Relaxed structures: Fm-3m HfN(100) on Fm-3m TaC(100)

1 cell of HfN(100) on 1 of TaC(100), with [01-1] along [011]; the film is strained by −1.3% and −1.3% in the plane and +0.6% along its normal. The learned potential PET-MAD placed the film on the substrate, for up to three pairs of terminations. DFT then relaxed up to 6 Å on each side of the interface, with the rest of the substrate held and the rest of the film rigid, and the same atoms of each slab alone.

The interface (6 C, 6 Hf, 6 N and 6 Ta atoms), relaxed in r2SCAN+rVV10:
24
Lattice="3.1504 0 0 0 3.1504 0 0 0 38.4" pbc="T T F"
C 0.004 0.003 6.729
Ta 1.579 1.579 6.951
C 1.576 1.576 9.009
Ta 0 0 9.088
C 0 0 11.26
Ta 1.575 1.575 11.26
C 1.575 1.574 13.463
Ta 0 3.149 13.506
Ta 1.577 1.575 15.711
C 0.001 3.15 15.68
Ta 0 3.148 17.821
C 1.576 1.574 17.94
Hf 1.577 1.573 20.143
N 0.001 3.148 20.223
N 1.577 1.573 22.431
Hf 0.002 3.148 22.523
Hf 1.578 1.573 24.709
N 0.002 3.148 24.784
N 1.578 1.573 27.002
Hf 0.003 3.148 27.002
Hf 1.579 1.571 29.262
N 0.006 3.147 29.277
Hf 0.008 3.147 31.429
N 1.584 1.572 31.646

The strained slab of Fm-3m HfN(100) alone (6 Hf and 6 N atoms), relaxed in r2SCAN+rVV10:
12
Lattice="3.1504 0 0 0 3.1504 0 0 0 25.6" pbc="T T F"
N 0.005 3.148 7.081
Hf 1.58 1.573 7.277
N 1.58 1.573 9.373
Hf 0.005 3.148 9.477
Hf 1.58 1.573 11.611
N 0.005 3.148 11.738
N 1.58 1.573 13.928
Hf 0.005 3.149 13.928
Hf 1.581 1.572 16.188
N 0.008 3.147 16.203
Hf 0.01 3.148 18.355
N 1.586 1.573 18.572
